Relaxed structures: Cu2MoTe4

One point defect at a time was put into Cu2MoTe4: Cu vacancy; Mo-on-Cu antisite; Te vacancy. The perfect cell has 35 atoms. Its lattice was held, and the atoms relaxed.

Cu2MoTe4 (I-4), relaxed in r2SCAN+rVV10:
{"group": "I-4", "cell": {"a": 5.726, "c": 11.77}, "sites": [["Cu", "4f", 0, 0.5, 0.0001], ["Mo", "2a", 0, 0, 0], ["Te", "8g", 0.2484, 0.7512, 0.6331]]}

Cu2MoTe4 (I-4), relaxed in rVV10:
{"group": "I-4", "cell": {"a": 5.802, "c": 11.823}, "sites": [["Cu", "4f", 0, 0.5, 0.0001], ["Mo", "2a", 0, 0, 0], ["Te", "8g", 0.2488, 0.7507, 0.6359]]}

A neutral Cu vacancy in Cu2MoTe4 (I-4), 35-atom cell, relaxed in r2SCAN+rVV10:
{"group": "C2", "cell": {"a": 18.106, "b": 11.77, "c": 12.803, "beta": 135.0}, "sites": [["Cu", "2a", 0, 0.6998, 0], ["Cu", "4c", 0.0996, 0.701, 0.399], ["Cu", "4c", 0.1012, 0.1989, 0.4008], ["Cu", "4c", 0.1994, 0.7009, 0.799], ["Cu", "4c", 0.1999, 0.1988, 0.7998], ["Mo", "2b", 0, 0.1983, 0.5], ["Mo", "4c", 0.1001, 0.7002, 0.9006], ["Mo", "4c", 0.2015, 0.2007, 0.302], ["Te", "4c", 0.0485, 0.0742, 0.1937], ["Te", "4c", 0.0498, 0.3318, 0.7002], ["Te", "4c", 0.05, 0.8348, 0.7012], ["Te", "4c", 0.0506, 0.5666, 0.2005], ["Te", "4c", 0.1466, 0.3271, 0.0971], ["Te", "4c", 0.1474, 0.5668, 0.5976], ["Te", "4c", 0.1507, 0.833, 0.1021], ["Te", "4c", 0.1508, 0.065, 0.6008], ["Te", "4c", 0.2493, 0.835, 0.4973], ["Te", "4c", 0.2498, 0.5663, 0.9994]]}

A neutral Cu vacancy in Cu2MoTe4 (I-4), 35-atom cell, relaxed in rVV10:
{"group": "C2", "cell": {"a": 18.347, "b": 11.823, "c": 12.973, "beta": 135.0}, "sites": [["Cu", "2a", 0, 0.6997, 0], ["Cu", "4c", 0.0995, 0.7013, 0.399], ["Cu", "4c", 0.1009, 0.1986, 0.4], ["Cu", "4c", 0.2, 0.7011, 0.7998], ["Cu", "4c", 0.2, 0.1984, 0.7995], ["Mo", "2b", 0, 0.1979, 0.5], ["Mo", "4c", 0.1001, 0.7002, 0.9008], ["Mo", "4c", 0.2014, 0.2008, 0.3017], ["Te", "4c", 0.0476, 0.0728, 0.1908], ["Te", "4c", 0.0499, 0.3341, 0.7], ["Te", "4c", 0.0505, 0.8378, 0.7022], ["Te", "4c", 0.0506, 0.564, 0.2007], ["Te", "4c", 0.1448, 0.3288, 0.0953], ["Te", "4c", 0.1476, 0.5644, 0.5981], ["Te", "4c", 0.1506, 0.0621, 0.6002], ["Te", "4c", 0.1507, 0.8357, 0.1022], ["Te", "4c", 0.2493, 0.5633, 0.9993], ["Te", "4c", 0.2496, 0.8376, 0.4979]]}

A neutral Mo-on-Cu antisite in Cu2MoTe4 (I-4), 35-atom cell, spin-polarized, relaxed in r2SCAN+rVV10:
{"group": "C2", "cell": {"a": 18.106, "b": 11.77, "c": 12.803, "beta": 135.0}, "sites": [["Cu", "2a", 0, 0.7015, 0], ["Cu", "4c", 0.0945, 0.7005, 0.3931], ["Cu", "4c", 0.1038, 0.2038, 0.406], ["Cu", "4c", 0.1983, 0.1997, 0.7989], ["Cu", "4c", 0.1993, 0.6955, 0.7982], ["Mo", "2a", 0, 0.1994, 0], ["Mo", "2b", 0, 0.1998, 0.5], ["Mo", "4c", 0.1031, 0.6999, 0.9033], ["Mo", "4c", 0.2054, 0.2002, 0.3082], ["Te", "4c", 0.0478, 0.5671, 0.1976], ["Te", "4c", 0.0487, 0.334, 0.6988], ["Te", "4c", 0.0514, 0.0652, 0.2046], ["Te", "4c", 0.0536, 0.8326, 0.7022], ["Te", "4c", 0.1463, 0.5645, 0.5937], ["Te", "4c", 0.1508, 0.0667, 0.6003], ["Te", "4c", 0.1521, 0.8331, 0.1031], ["Te", "4c", 0.1521, 0.3355, 0.1019], ["Te", "4c", 0.2448, 0.836, 0.4935], ["Te", "4c", 0.2473, 0.0656, 0.998]]}

A neutral Mo-on-Cu antisite in Cu2MoTe4 (I-4), 35-atom cell, spin-polarized, relaxed in rVV10:
{"group": "C2", "cell": {"a": 18.347, "b": 11.823, "c": 12.973, "beta": 135.0}, "sites": [["Cu", "2a", 0, 0.7016, 0], ["Cu", "4c", 0.0946, 0.7007, 0.3933], ["Cu", "4c", 0.1046, 0.2042, 0.4071], ["Cu", "4c", 0.1983, 0.1995, 0.7989], ["Cu", "4c", 0.1985, 0.6949, 0.7972], ["Mo", "2a", 0, 0.1998, 0], ["Mo", "2b", 0, 0.1996, 0.5], ["Mo", "4c", 0.1031, 0.6999, 0.9033], ["Mo", "4c", 0.2054, 0.2001, 0.3081], ["Te", "4c", 0.0476, 0.5645, 0.1976], ["Te", "4c", 0.0485, 0.3365, 0.6984], ["Te", "4c", 0.0503, 0.0638, 0.2028], ["Te", "4c", 0.0537, 0.8354, 0.7024], ["Te", "4c", 0.1468, 0.5612, 0.5937], ["Te", "4c", 0.1506, 0.0637, 0.6001], ["Te", "4c", 0.1514, 0.3371, 0.101], ["Te", "4c", 0.1522, 0.8358, 0.1029], ["Te", "4c", 0.2448, 0.8394, 0.4945], ["Te", "4c", 0.2477, 0.0628, 0.9985]]}

A neutral Te vacancy in Cu2MoTe4 (I-4), 35-atom cell, relaxed in r2SCAN+rVV10:
34
Lattice="8.5885 -2.8628 -5.8851 -8.5885 2.8628 -5.8851 2.8628 8.5885 5.8851" pbc="T T T"
Te 1.417 1.365 -7.462
Te -1.431 4.341 -7.533
Mo -2.882 2.861 -6.122
Cu -0.178 2.645 -5.964
Cu 2.897 -0.002 -5.861
Mo 2.808 2.836 -5.888
Cu 2.717 5.683 -5.859
Cu -5.741 2.792 -5.842
Cu -2.849 5.713 -5.846
Te 1.193 4.162 -4.388
Te 7.162 -1.42 -4.315
Te 4.315 1.484 -4.311
Te -4.141 4.103 -4.279
Te -1.42 7.141 -4.288
Te 4.235 7.082 -4.324
Te 9.982 4.305 -1.578
Te 1.513 7.191 -1.564
Te -1.487 9.983 -1.642
Te 1.472 1.438 -1.513
Te 4.291 4.267 -1.526
Te -1.425 4.362 -1.503
Te -4.362 7.176 -1.543
Te 7.168 7.151 -1.542
Cu 0.232 8.775 -0.058
Cu 0.017 2.888 0.028
Cu 2.889 5.733 0.033
Mo 5.733 5.717 0.029
Cu 8.587 5.724 0.026
Mo 11.439 5.715 -0.003
Mo 0.053 5.796 0.019
Cu -2.84 5.855 0.046
Te -1.307 7.396 1.498
Te 1.444 4.321 1.6
Te 4.316 7.176 1.597

A neutral Te vacancy in Cu2MoTe4 (I-4), 35-atom cell, relaxed in rVV10:
34
Lattice="8.7028 -2.9009 -5.9113 -8.7028 2.9009 -5.9113 2.9009 8.7028 5.9113" pbc="T T T"
Te -1.456 4.395 -7.601
Te 1.433 1.38 -7.52
Mo -2.925 2.907 -6.145
Cu -0.269 2.566 -5.956
Cu 2.945 -0.001 -5.886
Cu -5.824 2.826 -5.864
Mo 2.837 2.869 -5.912
Cu 2.725 5.746 -5.875
Cu -2.889 5.793 -5.87
Te 1.166 4.173 -4.385
Te 7.259 -1.437 -4.31
Te 4.378 1.516 -4.296
Te -4.194 4.153 -4.258
Te -1.438 7.242 -4.275
Te 4.276 7.17 -4.314
Te -1.5 10.115 -1.676
Te 1.487 1.451 -1.559
Te 4.354 4.328 -1.571
Te 10.114 4.36 -1.622
Te 7.262 7.247 -1.586
Te -4.433 7.271 -1.577
Te 1.544 7.289 -1.6
Te -1.444 4.438 -1.543
Cu 0.015 2.93 0.016
Cu 2.933 5.805 0.035
Mo 5.813 5.793 0.025
Cu 8.702 5.803 0.019
Mo 11.587 5.789 -0.009
Mo 0.061 5.883 0.015
Cu 0.352 8.974 -0.026
Cu -2.87 5.956 0.053
Te -1.281 7.532 1.522
Te 1.458 4.378 1.636
Te 4.386 7.268 1.638
